Relaxed structures: amorphous La58Ti31Nb11 oxide

A learned potential made each cell by melting and quenching, and DFT then relaxed it at 0 K.

A cell of the glass, with its volume free (La20Nb4O62Ti11), relaxed in r2SCAN+rVV10:
97
Lattice="11.2087 0 0 0 11.2087 0 0 0 11.2087" pbc="T T T"
Ti 5.634 4.331 0.006
O 5.974 6.061 0.039
O 1.102 9.452 0.229
La 5.6 9.488 0.168
La 9.698 8.28 0.442
O 3.341 7.589 0.48
O 7.598 3.696 0.632
O 3.771 10.906 0.742
O 8.684 6.177 0.911
O 2.951 2.237 1.042
O 11.191 2.455 1.132
La 1.051 4.674 1.131
O 6.291 0.273 1.298
La 1.462 0.443 1.471
Ti 4.622 1.125 1.467
La 8.339 1.351 1.485
Nb 1.922 8.312 1.574
O 0.588 7.035 1.704
O 4.98 4.308 1.884
Ti 8.323 4.696 2.024
La 4.937 6.719 2.201
O 6.201 8.541 2.271
O 10.119 4.837 2.52
O 10.395 0.561 2.611
O 1.031 9.642 2.808
O 9.581 8.859 2.906
O 3.166 8.131 3.02
O 5.406 2.048 3.127
O 8.53 2.893 3.064
O 3.35 0.455 3.161
O 6.97 5.169 3.286
O 1.383 4.567 3.387
Ti 10.418 10.341 3.684
La 10.795 2.959 3.771
Nb 5.307 3.883 3.766
La 10.498 6.783 3.893
O 4.405 5.48 4.247
La 7.24 9.185 4.192
O 8.195 7.024 4.549
Ti 4.311 1.059 4.55
O 8.914 10.768 4.737
La 2.372 9.356 4.878
O 5.774 11.203 4.872
O 1.152 7.295 4.982
O 4.019 2.974 5.123
O 0.381 10.633 5.089
Ti 7.688 5.451 5.215
O 6.615 3.716 5.253
O 9.415 4.776 5.405
La 2.307 5.401 5.477
La 7.514 1.42 5.716
O 3.21 0.43 5.899
O 9.882 1.952 5.917
O 0.641 3.619 5.877
O 4.077 8.688 6.384
O 6.761 8.709 6.461
O 6.776 5.971 6.711
O 9.955 8.34 6.744
Nb 10.06 3.567 6.945
Ti 5.404 7.53 6.99
La 10.402 10.857 7.009
La 2.006 2.103 7.149
O 4.172 6.076 7.202
O 5.895 1.713 7.335
La 5.353 4.025 7.365
O 8.283 0.123 7.709
O 8.374 3.393 7.715
O 1.409 7.458 7.79
La 4.334 10.665 7.811
O 10.58 5.404 7.925
O 1.404 11.109 7.906
O 2.196 4.475 7.951
Nb 10.818 7.471 8.092
O 11.107 2.704 8.349
La 7.75 9.154 8.555
O 5.512 7.981 8.738
O 3.569 1.843 8.867
Ti 0.802 4.608 9.105
O 10.954 9.28 9.064
La 7.049 1.55 9.338
La 3.228 6.9 9.302
O 9.294 7.311 9.408
O 2.967 9.469 9.4
O 6.017 10.694 9.365
O 6.39 3.984 9.461
Ti 1.317 10.225 9.546
La 8.441 5.157 9.882
O 1.121 6.056 10.132
O 1.539 3.284 10.283
O 0.813 0.669 10.388
O 10.433 4.146 10.43
O 3.882 4.494 10.434
O 9.227 1.545 10.5
Ti 10.899 2.266 10.521
Ti 3.369 2.71 10.464
O 7.987 9.425 10.925
O 5.178 2.241 11.139

A cell of the glass, with its volume free (La22Nb4O65Ti11), relaxed in r2SCAN+rVV10:
102
Lattice="11.5309 0 0 0 11.5309 0 0 0 11.5309" pbc="T T T"
O 8.562 5.792 0.081
O 7.664 0.576 0.292
La 4.805 10.421 0.296
O 1.944 2.533 0.506
O 10.577 1.92 0.621
O 4.524 8.122 0.594
O 7.495 8.695 0.592
La 10.185 8.457 0.728
O 10.172 10.889 0.92
La 1.007 0.232 1.073
La 4.089 3.887 1.119
O 5.445 1.742 1.16
O 3.193 11.237 1.511
O 5.875 5.578 1.595
O 2.759 5.877 1.557
O 8.003 2.986 1.945
O 10.55 4.447 1.938
Nb 7.058 1.384 2.107
Ti 7.308 9.317 2.25
La 8.205 5.435 2.34
O 6.221 10.815 2.351
O 0.529 9.638 2.59
O 10.079 7.016 2.665
La 4.377 7.092 2.758
O 9.024 9.387 2.775
La 10.148 2.561 3.111
O 3.05 2.881 3.079
O 8.729 0.532 3.218
O 11.426 0.713 3.19
Ti 10.253 10.835 3.193
La 0.472 5.815 3.261
O 6.719 8.044 3.392
La 4.118 0.66 3.566
O 3.94 9.477 3.622
O 6.302 1.617 3.789
Nb 2.011 9.478 3.84
O 2.216 7.499 3.859
O 4.624 5.098 4.126
O 2.12 11.34 4.316
Ti 3.326 3.911 4.523
O 8.446 5.537 4.75
La 9.343 7.9 4.811
O 10.422 10.217 4.851
O 10.841 3.968 4.951
O 8.241 2.937 5.179
O 1.955 4.873 5.284
O 11.375 6.816 5.334
La 5.679 9.244 5.388
O 4.371 2.833 5.51
La 7.642 0.624 5.626
O 1.577 9.264 5.666
Ti 9.264 4.208 5.844
La 6.161 4.513 5.875
O 5.229 11.475 5.85
O 7.773 9.836 6.074
O 6.184 7.007 6.203
La 0.58 11.377 6.242
La 1.806 7.119 6.329
O 1.638 1.839 6.576
O 9.841 0.424 7.022
La 0.699 3.756 7.134
O 9.375 7.617 7.205
La 3.886 1.54 7.339
O 8.11 5.032 7.312
O 4.455 5.517 7.332
O 9.955 3.139 7.414
O 4.475 8.604 7.464
Ti 5.421 7.047 7.826
O 2.689 10.983 7.92
O 7.571 1.36 7.973
O 5.521 3.29 8.079
La 9.25 9.883 8.133
O 2.776 3.59 8.278
Ti 8.677 6.418 8.277
O 0.137 9.969 8.253
Ti 9.291 1.69 8.375
Ti 4.041 10.044 8.596
O 1.323 7.099 8.701
O 7.03 7.186 8.841
O 10.269 5.599 8.963
Nb 4.323 4.457 9.098
O 5.279 11.069 9.384
Ti 11.219 7.063 9.515
O 9.75 0.146 9.643
O 0.444 3.225 9.559
O 4.523 6.455 9.578
Ti 1.317 10.353 9.569
O 9.796 8.195 9.807
O 3.939 2.064 9.899
O 3.101 9.436 10.004
O 1.457 0.606 10.142
La 6.434 2.01 10.054
O 8.823 2.47 10.108
Nb 2.071 2.55 10.223
O 5.617 4.209 10.565
O 2.941 4.526 10.589
La 2.604 7.018 11.012
O 0.704 9.565 11.041
La 10.288 4.154 11.13
O 0.131 6.625 11.2
La 6.425 6.669 11.165
Ti 9.458 0.716 11.366

A cell of the glass, with its volume free (La20Nb4O62Ti11), relaxed in r2SCAN+rVV10:
97
Lattice="11.1689 0 0 0 11.1689 0 0 0 11.1689" pbc="T T T"
La 0.338 10.971 0.003
La 0.781 3.444 0.128
O 10.578 8.508 0.097
O 3.187 3.964 0.213
O 6.688 1.807 0.325
O 9.573 3.883 0.484
La 6.793 4.211 0.588
O 9.207 11.152 0.645
La 4.284 1.734 0.883
O 4.804 7.898 1.153
O 7.684 8.697 1.196
O 2.586 0.505 1.846
La 3.627 5.626 1.902
O 0.131 1.827 2.047
La 3.093 9.386 2.038
Nb 6.422 7.729 2.156
La 7.826 0.865 2.267
O 2.036 7.366 2.335
O 4.758 3.581 2.354
O 6.183 5.888 2.367
La 9.896 8.707 2.356
O 0.629 10.15 2.376
O 7.555 3.265 2.575
O 5.68 0.113 2.95
La 9.696 3.883 2.939
Ti 1.155 0.69 2.983
O 1.299 4.465 3.019
O 10.092 6.256 3.208
O 5.441 8.596 3.587
O 7.785 7.703 3.721
O 2.446 1.944 4.047
O 9.113 10.536 4.004
La 5.949 4.165 4.304
La 1.168 6.608 4.278
O 3.664 6.036 4.443
O 3.438 10.556 4.403
Ti 1.468 3.458 4.529
Ti 5.313 10.391 4.456
O 8.632 1.902 4.593
O 0.478 0.246 4.734
O 8.265 4.925 4.726
O 10.365 8.268 4.791
O 10.957 2.835 4.871
Ti 9.208 6.486 4.869
Ti 6.504 7.876 5.248
Nb 9.996 0.887 5.348
Ti 3.441 1.083 5.401
Ti 8.968 9.324 5.426
O 6.99 9.775 5.503
O 5.233 0.474 5.828
O 5.88 6.259 5.808
O 4.299 2.759 5.908
O 1.736 4.547 5.886
O 10.411 5.771 6.017
O 4.857 8.527 6.046
Ti 3.93 6.864 6.109
O 2.143 7.527 6.232
O 8.173 7.648 6.17
O 9.84 10.371 6.551
O 2.291 0.781 6.671
O 6.602 3.87 6.718
La 8.997 3.751 6.761
La 1.417 9.655 7.048
O 10.031 1.667 7.085
Nb 5.426 2.504 7.505
O 6.975 1.514 7.825
O 3.958 6.176 7.846
La 6.034 10.317 7.791
La 0.942 5.795 7.858
La 0.968 2.084 8.212
La 6.414 5.79 8.298
O 3.531 9.673 8.311
O 4.438 1.056 8.476
O 10.501 4.134 8.537
O 8.895 6.443 8.682
O 0.669 8.006 8.781
O 4.944 3.696 8.88
O 6.298 8.109 8.919
O 1.267 10.914 8.925
O 2.063 4.021 8.969
O 7.928 10.446 9.102
O 7.912 3.959 9.406
Ti 3.22 0.03 9.45
Ti 3.556 4.816 9.792
La 8.428 1.39 9.854
La 4.183 8.072 9.947
Nb 9.362 5.168 10.023
La 8.417 8.47 10.009
O 10.818 1.77 10.103
O 2.522 6.393 10.262
O 2.409 1.477 10.422
O 5.13 5.718 10.465
O 0.011 5.812 10.522
Ti 0.896 7.623 10.523
O 4.235 10.581 10.82
O 2.049 8.964 11.056
O 8.148 6.151 11.158

A cell of the glass, with its volume free (La20Nb4O62Ti11), relaxed in r2SCAN+rVV10:
97
Lattice="11.2223 0 0 0 11.2223 0 0 0 11.2223" pbc="T T T"
O 7.838 4.358 0.054
La 3.356 7.959 0.236
O 2.435 5.772 0.288
O 0.876 0.64 0.429
O 6.766 0.912 0.49
O 0.526 8.743 0.503
O 10.021 2.795 0.639
La 7.005 6.56 0.772
Nb 3.967 4.566 1.033
O 9.634 10.34 0.963
Ti 10.083 8.548 1.191
O 2.361 3.382 1.29
Nb 2.471 11.077 1.257
O 4.767 6.249 1.404
Ti 8.674 3.985 1.618
O 3.857 0.978 1.719
O 5.132 3.389 1.964
O 9.808 5.384 2.032
O 7.782 8.487 2.042
O 2.912 9.434 1.983
La 0.825 5.29 2.13
La 10.262 1.141 2.418
O 8.233 2.468 2.511
O 7.403 5.237 2.755
La 6.228 1.256 2.881
O 10.464 8.005 2.903
O 1.404 0.193 2.966
O 2.109 7.045 3.047
O 0.285 3.086 3.321
La 2.653 2.392 3.563
O 3.264 4.743 3.634
Ti 7.499 9.402 3.582
O 8.36 11.037 3.605
La 1.212 9.045 3.702
O 5.821 9.951 3.651
La 5.751 4.506 4.21
La 9.145 6.371 4.176
O 4.723 2.202 4.504
Ti 3.114 6.439 4.495
O 0.103 5.435 4.586
O 4.89 6.726 4.601
O 9.081 4.121 4.941
O 10.106 1.32 4.972
O 7.311 1.939 5
Ti 10.915 3.747 4.991
O 7.93 8.461 5.071
O 2.802 8.312 5.309
Ti 8.419 0.618 5.38
O 10.943 8.514 5.676
La 5.093 8.887 5.839
O 1.578 2.932 5.855
O 2.455 5.818 6.214
O 6.786 10.904 6.251
O 6.749 4.075 6.361
O 3.87 10.951 6.599
La 5.39 1.7 6.718
Ti 8.491 3.418 6.678
O 9.306 10.586 6.737
O 10.459 3.333 6.838
O 8.981 6.759 6.802
Nb 9.42 8.566 6.762
La 0.046 1.165 6.995
O 4.121 3.775 6.963
Ti 2.423 4.163 6.997
O 8.306 1.627 7.344
La 1.515 7.865 7.313
O 5.408 7.003 7.523
Ti 7.558 10.838 7.996
O 7.504 8.927 8.068
O 1.502 10.377 8.129
O 0.421 6.075 8.228
O 8.45 4.192 8.374
La 5.918 4.782 8.442
O 10.372 8.538 8.389
O 4.306 9.061 8.389
Nb 3.357 10.705 8.402
O 3.535 1.333 8.719
O 2.092 4.122 8.874
Ti 6.056 8.001 8.852
O 6.056 11.099 8.943
O 6.255 2.57 9.038
O 10.88 1.462 9.203
La 9.501 6.2 9.201
O 7.016 6.555 9.535
O 2.304 7.374 9.453
O 8.708 11.021 9.537
Ti 1.488 5.719 9.693
La 8.457 2.305 9.894
La 11.003 10.363 10.017
La 4.89 1.715 10.607
La 0.843 2.783 10.648
O 4.561 4.17 10.566
O 0.025 5.148 10.654
O 5.669 8.398 10.732
O 3.141 10.596 10.659
O 9.084 7.781 11.064
La 7.386 10.043 11.188

A cell of the glass, with its volume free (La22Nb4O65Ti11), relaxed in r2SCAN+rVV10:
102
Lattice="11.2027 0 0 0 11.2027 0 0 0 11.2027" pbc="T T T"
O 7.522 4.839 0
O 0.801 8.098 0.162
O 4.027 3.516 0.335
O 4.92 0.573 0.563
O 9.895 5.82 0.604
Nb 2.573 8.554 0.605
O 1.945 1.649 0.679
O 7.262 2.265 0.877
O 10.593 0.424 1.056
O 5.393 6.149 1.109
O 1.707 10.19 1.215
O 8.758 8.061 1.489
Ti 6.109 1.098 1.775
O 1.256 4.472 1.835
O 2.479 7.027 1.873
La 10.654 9.47 1.904
O 7.796 10.984 1.88
La 11.164 2.484 2.091
La 6.385 8.404 2.198
O 3.753 9.129 2.195
Ti 9.269 6.376 2.345
La 3.167 0.391 2.387
La 6.975 4.3 2.375
La 3.466 4.823 2.353
O 5.366 2.514 2.755
O 9.504 4.473 3.069
O 5.64 10.995 3.083
O 7.625 6.494 3.178
O 10.398 7.164 3.469
O 1.171 9.025 3.545
O 8.983 1.69 3.589
O 1.207 0.924 3.676
Nb 2.791 8.126 3.73
Nb 8.016 11.054 3.784
O 9.76 10.261 3.984
O 2.699 3.526 4.175
O 4.87 8.01 4.215
O 5.2 5.087 4.327
O 2.628 6.388 4.315
O 7.352 9.34 4.309
O 0.042 3.078 4.621
Ti 9.22 3.137 4.649
La 0.506 5.356 4.566
O 3.539 0.989 4.789
O 7.52 3.813 4.788
Ti 1.88 2.106 4.942
O 6.967 0.761 5.15
La 5.214 2.788 5.208
Ti 5.23 6.596 5.317
La 4.993 10.311 5.316
La 9.038 7.939 5.378
O 2.831 9.159 5.44
La 0.533 10.338 5.513
O 9.646 5.745 6.153
O 0.438 7.533 6.192
O 6.826 7.089 6.287
O 1.205 1.218 6.534
O 9.243 2.709 6.486
O 9.472 10.095 6.595
O 4.079 6.603 6.67
O 3.229 2.808 6.757
O 0.806 4.74 6.949
La 7.801 4.765 7.243
O 6.155 9.947 7.184
O 6.252 3.022 7.323
La 7.846 0.858 7.384
Ti 11.109 6.414 7.537
O 3.583 10.904 7.612
Ti 2.798 1.315 7.757
La 3.034 4.884 7.914
Ti 6.611 8.236 7.933
La 2.657 8.491 7.86
La 10.927 2.857 8.147
O 9.872 7.804 8.134
O 0.611 9.832 8.08
Ti 9.983 9.706 8.351
O 1.425 6.666 8.635
O 9.854 0.621 8.72
O 4.973 8.204 8.792
O 7.858 9.256 8.814
O 7.043 6.683 9.017
O 1.515 1.571 9.086
O 8.398 3.255 9.157
O 10.124 5.278 9.157
O 3.971 1.875 9.3
O 4.973 5.165 9.376
O 6.837 0.838 9.475
La 5.136 10.541 9.62
O 1.855 4.023 9.788
La 6.023 3.067 9.962
O 2.936 9.626 10.173
O 9.958 9.715 10.321
La 8.745 7.609 10.358
La 0.87 10.982 10.365
Ti 9.139 4.337 10.5
Nb 5.299 6.707 10.462
Ti 2.784 2.637 10.598
O 3.439 7.081 10.636
La 8.8 0.818 10.89
O 10.209 2.993 11.095
La 0.931 5.738 11.083
O 6.241 8.37 11.076

A cell of the glass, with its volume free (La20Nb4O62Ti11), relaxed in r2SCAN+rVV10:
97
Lattice="11.0249 0 0 0 11.0249 0 0 0 11.0249" pbc="T T T"
O 0.842 9.476 0.121
La 10.446 0.328 0.16
O 6.556 3.278 0.251
O 9.458 4.008 0.391
O 3.635 3.142 0.505
O 1.203 4.599 0.603
O 9.946 7.07 0.951
O 5.247 9.462 0.966
La 2.797 10.916 1.001
Ti 8.324 2.765 1.131
La 3.231 5.704 1.067
O 1.089 2.005 1.209
Ti 8.414 7.982 1.344
O 8.908 9.902 1.295
O 7.101 1.127 1.811
O 7.166 6.891 1.907
O 9.63 1.77 2.115
O 1.501 6.709 2.249
La 10.716 5.057 2.319
La 5.293 2.35 2.398
La 0.324 8.686 2.413
O 0.637 10.989 2.484
O 4.452 7.241 2.64
O 2.723 9.26 2.586
O 4.323 0.231 2.799
O 7.593 3.8 2.769
Nb 4.806 9.166 2.788
O 4.12 4.426 2.952
Ti 0.287 1.65 3.16
O 9.105 8.428 3.364
La 8.295 10.869 3.51
La 6.153 5.845 3.639
O 6.412 9.452 3.657
O 1.855 2.231 3.839
O 10.249 3.322 4.07
O 1.577 4.898 4.126
O 9.153 5.64 4.194
La 2.605 7.19 4.389
Ti 3.141 3.943 4.537
Nb 8.347 3.477 4.593
O 10.561 0.691 4.719
O 7.553 1.831 4.736
La 3.022 0.244 4.819
O 4.325 2.446 4.759
Ti 9.13 7.308 4.849
O 0.196 7.592 4.78
O 4.101 8.975 4.785
O 6.725 4.344 5.343
O 7.321 7.245 5.332
O 3.964 5.412 5.388
O 1.264 9.688 5.64
La 0.066 4.818 5.935
O 7.765 10.438 6.006
Ti 0.111 0.154 6.333
La 5.892 9.085 6.355
O 4.634 0.19 6.491
La 5.86 2.192 6.533
O 2.187 3.712 6.539
O 8.91 3.876 6.452
O 9.826 6.895 6.62
Nb 0.464 8.231 6.776
O 1.618 1.081 6.945
O 1.595 6.636 6.899
O 10.14 9.621 6.916
La 7.429 5.884 7.317
O 9.87 1.001 7.492
Ti 8.539 10.677 7.643
La 3.502 5.453 7.83
O 5.312 6.963 7.794
O 7.847 8.419 7.875
Ti 1.609 2.777 8.027
O 1.818 9.202 8.013
O 10.985 3.59 8.121
O 7.342 0.948 8.251
O 4.119 2.7 8.292
O 6.536 3.708 8.479
La 3.632 0.156 8.581
La 8.78 2.824 8.688
O 5.541 9.741 8.813
O 10.898 7.87 8.953
O 8.821 6.175 9.18
Ti 8.896 8.131 9.241
O 2.061 4.107 9.306
O 9.096 10.086 9.438
O 1.685 1.554 9.678
Ti 1.651 8.557 9.735
La 11.012 5.605 9.803
Nb 5.224 3.257 9.921
O 2.334 6.873 9.978
La 5.221 7.924 9.988
O 4.669 5.097 10.065
O 3.231 9.457 10.211
O 4.941 1.262 10.401
O 8.611 1.609 10.65
O 7.591 8.259 10.635
La 6.92 10.901 10.689
Ti 1.933 2.982 10.961
